Relaxed crystal structures

LiCu3S2 (Ibam), relaxed in r2SCANh:
{"group": "Ibam", "cell": {"a": 6.6, "b": 10.947, "c": 5.953}, "sites": [["Li", "4a", 0, 0, 0.25], ["Cu", "4d", 0.5, 0, 0], ["Cu", "8e", 0.25, 0.25, 0.25], ["S", "8j", 0.2283, 0.1095, 0]]}

LiCuS (Cmme), relaxed in r2SCANh:
{"group": "Cmme", "cell": {"a": 6.397, "b": 5.702, "c": 5.603}, "sites": [["Li", "4a", 0.25, 0, 0], ["Cu", "4d", 0, 0, 0.5], ["S", "4g", 0, 0.25, 0.2116]]}

Li5Cu3S4 (P-43m), relaxed in r2SCANh:
{"group": "P-43m", "cell": {"a": 5.57}, "sites": [["Li", "1a", 0, 0, 0], ["Li", "1b", 0.5, 0.5, 0.5], ["Li", "3d", 0.5, 0, 0], ["Cu", "3c", 0, 0.5, 0.5], ["S", "4e", 0.2524, 0.2524, 0.2524]]}

Li5Cu3S4 (P-42m), relaxed in r2SCANh:
{"group": "P-42m", "cell": {"a": 5.582, "c": 5.598}, "sites": [["Cu", "1a", 0, 0, 0], ["Cu", "2e", 0.5, 0, 0], ["Li", "1d", 0.5, 0.5, 0], ["Li", "1b", 0.5, 0.5, 0.5], ["Li", "1c", 0, 0, 0.5], ["Li", "2f", 0.5, 0, 0.5], ["S", "4n", 0.2498, 0.2498, 0.247]]}

LiCuS (Pnma), relaxed in r2SCANh:
{"group": "Pnma", "cell": {"a": 6.329, "b": 3.719, "c": 6.955}, "sites": [["Li", "4c", 0.0329, 0.25, 0.6704], ["Cu", "4c", 0.1301, 0.25, 0.0605], ["S", "4c", 0.7523, 0.25, 0.1212]]}

Li2S (Pnma), relaxed in r2SCANh:
{"group": "Pnma", "cell": {"a": 6.276, "b": 3.804, "c": 7.215}, "sites": [["Li", "4c", 0.0206, 0.25, 0.6649], ["Li", "4c", 0.1415, 0.25, 0.072], ["S", "4c", 0.7551, 0.25, 0.1094]]}

Li5Cu3S4 (Pm), relaxed in r2SCANh:
{"group": "Pm", "cell": {"a": 6.315, "b": 3.734, "c": 6.998, "beta": 89.63}, "sites": [["Li", "1a", 0.03, 0, 0.669], ["Li", "1a", 0.5238, 0, 0.8213], ["Li", "1b", 0.4684, 0.5, 0.1678], ["Li", "1b", 0.961, 0.5, 0.3333], ["Li", "1a", 0.1294, 0, 0.0609], ["Cu", "1a", 0.6235, 0, 0.4341], ["Cu", "1b", 0.3634, 0.5, 0.5596], ["Cu", "1b", 0.8593, 0.5, 0.9334], ["S", "1a", 0.7481, 0, 0.1136], ["S", "1a", 0.246, 0, 0.3804], ["S", "1b", 0.7388, 0.5, 0.6163], ["S", "1b", 0.2348, 0.5, 0.8769]]}

Li5Cu3S4 (P3m1), relaxed in r2SCANh:
{"group": "P3m1", "cell": {"a": 3.886, "c": 12.781}, "sites": [["Li", "1a", 0, 0, 0], ["Li", "1a", 0, 0, 0.2628], ["Li", "1a", 0, 0, 0.5066], ["Li", "1a", 0, 0, 0.7534], ["Li", "1c", "2/3", "1/3", 0.1359], ["Cu", "1b", "1/3", "2/3", 0.3948], ["Cu", "1c", "2/3", "1/3", 0.6428], ["Cu", "1b", "1/3", "2/3", 0.8903], ["S", "1b", "1/3", "2/3", 0.0772], ["S", "1c", "2/3", "1/3", 0.3346], ["S", "1b", "1/3", "2/3", 0.5825], ["S", "1c", "2/3", "1/3", 0.8298]]}

Li5Cu3S4 (P-42m), relaxed in r2SCANh:
{"group": "P-42m", "cell": {"a": 5.255, "c": 6.086}, "sites": [["Cu", "1a", 0, 0, 0], ["Cu", "2e", 0.5, 0, 0], ["Li", "1d", 0.5, 0.5, 0], ["Li", "4n", 0.2439, 0.2439, 0.6493], ["S", "4n", 0.2522, 0.2522, 0.247]]}
